Relaxed structures from a DFT study of the reaction O-AlMe(OiPr)* + NH2 → O-Al(OiPr)(CH2)* + NH3 (hydrogen abstraction by a radical; following O-H* + AlMe2(OiPr) → O-AlMe(OiPr)* + CH4; the grafted Al is bonded to one O and one OH of the surface) on α-cristobalite SiO2(101) with 4.9 single silanols per nm²

They can include metastable forms, forms that only their symmetry keeps from distorting, and reference structures, such as a clean host or a free molecule. Many lattices were held, and may come from another functional. Learned potentials proposed many of the starting structures, and made any amorphous part.

A slab (1 Al, 4 C, 24 H, 65 O and 32 Si atoms, net moment 1 μB), relaxed in r2SCAN+rVV10 with the first 40 atoms held:
126
Lattice="12.8567 0 0 -2.0524 12.6918 0 0 0 25" pbc="T T F"
H 7.08 2.814 6
H 3.353 5.987 6
H -0.375 9.16 6
H 8.755 12.333 6
H 1.73 0.184 6.474
H 10.859 3.357 6.474
H 7.132 6.53 6.474
H 3.405 9.703 6.474
O 5.86 1.102 7.332
O 2.133 4.275 7.332
O 11.262 7.448 7.332
O 7.535 10.621 7.332
Si 6.589 2.542 7.355
Si 2.862 5.715 7.355
Si -0.866 8.888 7.355
Si 8.264 12.061 7.355
Si 2.254 0.294 7.843
O 9.266 0.518 7.774
Si 11.383 3.467 7.843
O 5.539 3.691 7.774
Si 7.656 6.64 7.843
O 1.812 6.864 7.774
Si 3.929 9.813 7.843
O 10.942 10.037 7.774
O 0 2.816 7.898
O 9.129 5.989 7.898
O 5.402 9.162 7.898
O 1.675 12.335 7.898
Si 5.232 0.017 8.345
O 2.383 1.84 8.29
Si 1.505 3.19 8.345
O 11.512 5.013 8.29
Si 10.634 6.363 8.345
O 7.785 8.186 8.29
Si 6.907 9.536 8.345
O 4.058 11.358 8.29
O 7.806 2.577 8.414
O 4.078 5.75 8.414
O 0.351 8.923 8.414
O 9.48 12.096 8.414
Si 9.107 1.719 8.855
O 10.407 2.676 8.867
Si 5.379 4.894 8.855
O 6.681 5.85 8.864
Si 1.651 8.063 8.852
O 2.953 9.021 8.865
Si 10.783 11.237 8.856
O -0.776 12.197 8.864
O 5.217 0.68 9.816
O 1.517 3.837 9.82
O 10.646 7.004 9.825
O 6.933 10.189 9.82
O 1.46 7.459 10.336
O 8.926 1.146 10.363
O 5.197 4.337 10.36
O 10.606 10.65 10.352
O 0.033 2.204 11.247
O 9.17 5.361 11.25
O 5.446 8.532 11.212
O 1.681 11.748 11.247
Si 4.514 0.469 11.254
Si 0.83 3.617 11.259
Si 9.963 6.776 11.263
Si 6.25 9.934 11.25
O 3.544 1.701 11.613
O -0.187 4.838 11.565
O 8.948 7.992 11.582
O 5.222 11.144 11.579
Si 9.394 1.373 11.9
Si 5.642 4.566 11.903
Si 1.918 7.719 11.869
Si 11.074 10.879 11.891
O 3.389 7.11 12.147
O 10.858 0.778 12.194
O 7.108 3.951 12.181
O 2.048 9.292 12.171
O -0.321 10.275 12.181
O -1.683 12.454 12.227
O 5.728 0.487 12.343
O 9.471 2.936 12.278
O 5.776 6.137 12.271
Si 12.42 1.147 12.393
O 1.973 3.656 12.397
Si 8.658 4.327 12.398
O 11.115 6.803 12.4
Si 4.93 7.506 12.369
O 7.393 9.969 12.393
Si 1.236 10.676 12.404
Si -0.408 5.946 12.73
Si 8.727 9.11 12.737
Si 4.983 12.315 12.651
O 8.327 0.561 12.835
Si 3.299 2.806 12.792
O 4.571 3.813 12.844
O 0.857 6.95 12.822
O 9.993 10.109 12.827
O 5.173 8.242 13.812
O 1.61 11.286 13.822
O -0.159 1.805 13.855
O 8.914 5.007 13.857
O -0.755 5.211 14.143
O 4.554 11.545 14.092
H 0.763 1.773 14.162
O 2.954 2.134 14.208
H 9.832 4.977 14.168
H 6.075 8.162 14.159
O 8.369 8.384 14.152
H -0.308 4.379 14.338
H 8.767 7.523 14.327
H 4.975 10.683 14.258
H 3.64 1.557 14.676
H 6.918 2.074 14.806
Al 2.811 11.653 15.005
H 5.616 3.193 15.241
O 4.738 0.653 15.367
C 6.318 2.454 15.638
C 5.565 1.329 16.326
H 6.989 2.957 16.34
H 3.677 9.471 16.359
C 3.134 10.413 16.441
H 6.293 0.606 16.729
H 3.948 2.532 17.079
H 2.732 10.537 17.447
C 4.695 1.831 17.463
H 4.173 0.999 17.942
H 5.297 2.346 18.217

A slab (1 Al, 4 C, 24 H, 65 O and 32 Si atoms, net moment 1 μB), relaxed in r2SCAN+rVV10 with the first 40 atoms held:
126
Lattice="12.8567 0 0 -2.0524 12.6918 0 0 0 25" pbc="T T F"
H 7.08 2.814 6
H 3.353 5.987 6
H -0.375 9.16 6
H 8.755 12.333 6
H 1.73 0.184 6.474
H 10.859 3.357 6.474
H 7.132 6.53 6.474
H 3.405 9.703 6.474
O 5.86 1.102 7.332
O 2.133 4.275 7.332
O 11.262 7.448 7.332
O 7.535 10.621 7.332
Si 6.589 2.542 7.355
Si 2.862 5.715 7.355
Si -0.866 8.888 7.355
Si 8.264 12.061 7.355
Si 2.254 0.294 7.843
O 9.266 0.518 7.774
Si 11.383 3.467 7.843
O 5.539 3.691 7.774
Si 7.656 6.64 7.843
O 1.812 6.864 7.774
Si 3.929 9.813 7.843
O 10.942 10.037 7.774
O 0 2.816 7.898
O 9.129 5.989 7.898
O 5.402 9.162 7.898
O 1.675 12.335 7.898
Si 5.232 0.017 8.345
O 2.383 1.84 8.29
Si 1.505 3.19 8.345
O 11.512 5.013 8.29
Si 10.634 6.363 8.345
O 7.785 8.186 8.29
Si 6.907 9.536 8.345
O 4.058 11.358 8.29
O 7.806 2.577 8.414
O 4.078 5.75 8.414
O 0.351 8.923 8.414
O 9.48 12.096 8.414
Si 9.107 1.719 8.856
O 10.407 2.676 8.867
Si 5.379 4.894 8.855
O 6.681 5.85 8.865
Si 1.65 8.063 8.851
O 2.953 9.021 8.866
Si 10.783 11.237 8.856
O -0.776 12.197 8.864
O 5.22 0.678 9.817
O 1.517 3.839 9.819
O 10.645 7.002 9.826
O 6.929 10.19 9.82
O 1.456 7.458 10.334
O 8.925 1.145 10.362
O 5.195 4.339 10.361
O 10.605 10.651 10.351
O 0.031 2.207 11.245
O 5.447 8.53 11.213
O 1.68 11.75 11.246
Si 4.516 0.47 11.253
Si 0.829 3.62 11.257
O 9.169 5.362 11.257
Si 9.963 6.776 11.265
Si 6.249 9.933 11.252
O 3.547 1.703 11.607
O -0.186 4.842 11.563
O 8.95 7.995 11.584
O 5.217 11.14 11.588
Si 9.393 1.371 11.9
Si 5.641 4.567 11.903
Si 1.916 7.719 11.866
Si 11.073 10.883 11.89
O 3.387 7.109 12.142
O 10.858 0.778 12.193
O 7.106 3.951 12.182
O 2.047 9.292 12.166
O -0.322 10.276 12.18
O -1.681 12.458 12.223
O 5.726 0.485 12.346
O 9.468 2.934 12.278
O 5.774 6.136 12.275
Si 12.419 1.149 12.391
O 1.973 3.657 12.394
Si 8.656 4.325 12.401
O 11.115 6.805 12.402
Si 4.927 7.506 12.369
O 7.393 9.97 12.394
Si 1.235 10.677 12.401
Si -0.407 5.947 12.731
Si 8.728 9.113 12.739
Si 4.98 12.313 12.659
O 8.327 0.557 12.835
Si 3.298 2.805 12.787
O 4.57 3.813 12.844
O 0.856 6.953 12.824
O 9.992 10.116 12.827
O 5.156 8.243 13.812
O 1.608 11.283 13.82
O -0.16 1.808 13.852
O 8.909 5 13.863
O -0.751 5.209 14.143
O 4.551 11.55 14.105
H 0.762 1.775 14.16
O 2.952 2.127 14.2
H 9.826 4.967 14.177
H 6.051 8.165 14.174
O 8.373 8.391 14.155
H -0.311 4.371 14.331
H 8.776 7.534 14.335
H 4.959 10.682 14.271
H 3.637 1.552 14.668
H 7.074 1.878 14.879
Al 2.797 11.652 15.012
H 5.799 3.092 15.073
O 4.742 0.653 15.373
C 6.421 2.368 15.607
C 5.547 1.357 16.329
H 7.053 2.912 16.315
H 2.872 9.305 16.316
C 3.046 10.376 16.432
H 6.194 0.629 16.845
H 3.979 2.735 16.857
C 4.637 2.014 17.352
H 3.306 10.619 17.463
H 4.016 1.267 17.851
H 5.222 2.543 18.108

A slab (1 Al, 4 C, 24 H, 65 O and 32 Si atoms, net moment 1 μB), relaxed in r2SCAN+rVV10 with the first 40 atoms held:
126
Lattice="12.8567 0 0 -2.0524 12.6918 0 0 0 25" pbc="T T F"
H 7.08 2.814 6
H 3.353 5.987 6
H -0.375 9.16 6
H 8.755 12.333 6
H 1.73 0.184 6.474
H 10.859 3.357 6.474
H 7.132 6.53 6.474
H 3.405 9.703 6.474
O 5.86 1.102 7.332
O 2.133 4.275 7.332
O 11.262 7.448 7.332
O 7.535 10.621 7.332
Si 6.589 2.542 7.355
Si 2.862 5.715 7.355
Si -0.866 8.888 7.355
Si 8.264 12.061 7.355
Si 2.254 0.294 7.843
O 9.266 0.518 7.774
Si 11.383 3.467 7.843
O 5.539 3.691 7.774
Si 7.656 6.64 7.843
O 1.812 6.864 7.774
Si 3.929 9.813 7.843
O 10.942 10.037 7.774
O 0 2.816 7.898
O 9.129 5.989 7.898
O 5.402 9.162 7.898
O 1.675 12.335 7.898
Si 5.232 0.017 8.345
O 2.383 1.84 8.29
Si 1.505 3.19 8.345
O 11.512 5.013 8.29
Si 10.634 6.363 8.345
O 7.785 8.186 8.29
Si 6.907 9.536 8.345
O 4.058 11.358 8.29
O 7.806 2.577 8.414
O 4.078 5.75 8.414
O 0.351 8.923 8.414
O 9.48 12.096 8.414
Si 9.107 1.719 8.856
O 10.407 2.675 8.868
Si 5.379 4.895 8.855
O 6.681 5.85 8.864
Si 1.65 8.064 8.851
O 2.954 9.021 8.866
Si 10.782 11.237 8.856
O -0.776 12.197 8.865
O 5.218 0.675 9.818
O 1.519 3.834 9.822
O 10.648 7.004 9.825
O 6.936 10.19 9.819
O 1.455 7.459 10.335
O 8.923 1.147 10.364
O 5.197 4.345 10.363
O 10.603 10.652 10.352
O 0.036 2.196 11.245
O 9.181 5.351 11.249
O 5.451 8.526 11.203
Si 6.253 9.93 11.248
Si 4.519 0.465 11.257
Si 0.832 3.61 11.26
Si 9.968 6.77 11.263
O 1.682 11.746 11.254
O 3.553 1.701 11.614
O -0.186 4.829 11.568
O 8.948 7.982 11.586
O 5.222 11.136 11.579
Si 9.392 1.367 11.903
Si 5.643 4.572 11.905
Si 1.916 7.716 11.867
Si 11.071 10.876 11.892
O 3.389 7.108 12.138
O 10.857 0.774 12.191
O 7.109 3.956 12.181
O 2.046 9.288 12.174
O -0.323 10.269 12.176
O -1.685 12.449 12.237
O 5.734 0.479 12.344
O 9.467 2.929 12.287
O 5.776 6.141 12.284
Si 12.418 1.143 12.393
O 1.974 3.646 12.4
Si 8.66 4.325 12.4
O 11.12 6.8 12.399
Si 4.928 7.51 12.364
O 7.395 9.962 12.392
Si 1.231 10.672 12.406
Si -0.405 5.939 12.731
Si 8.727 9.101 12.739
Si 4.985 12.303 12.657
O 8.33 0.55 12.839
Si 3.304 2.804 12.792
O 4.572 3.818 12.844
O 0.861 6.943 12.823
O 9.992 10.102 12.827
O 5.155 8.266 13.8
O 1.595 11.274 13.83
O -0.165 1.809 13.853
O 8.915 5.011 13.857
O -0.75 5.204 14.145
O 4.558 11.52 14.092
H 0.753 1.772 14.167
O 2.969 2.129 14.21
H 9.832 4.98 14.17
H 6.046 8.179 14.171
O 8.371 8.378 14.155
H 4.924 10.625 14.214
H -0.324 4.357 14.323
H 8.753 7.508 14.319
H 3.663 1.557 14.667
H 6.958 2.081 14.753
Al 2.807 11.639 15.001
H 5.656 3.188 15.214
O 4.791 0.649 15.335
C 6.368 2.451 15.597
C 5.63 1.317 16.286
H 7.045 2.954 16.292
C 3.09 10.371 16.421
H 2.587 9.406 16.48
H 6.37 0.595 16.669
H 4.03 2.514 17.085
H 3.753 10.518 17.274
C 4.779 1.803 17.446
H 4.261 0.964 17.917
H 5.394 2.302 18.2
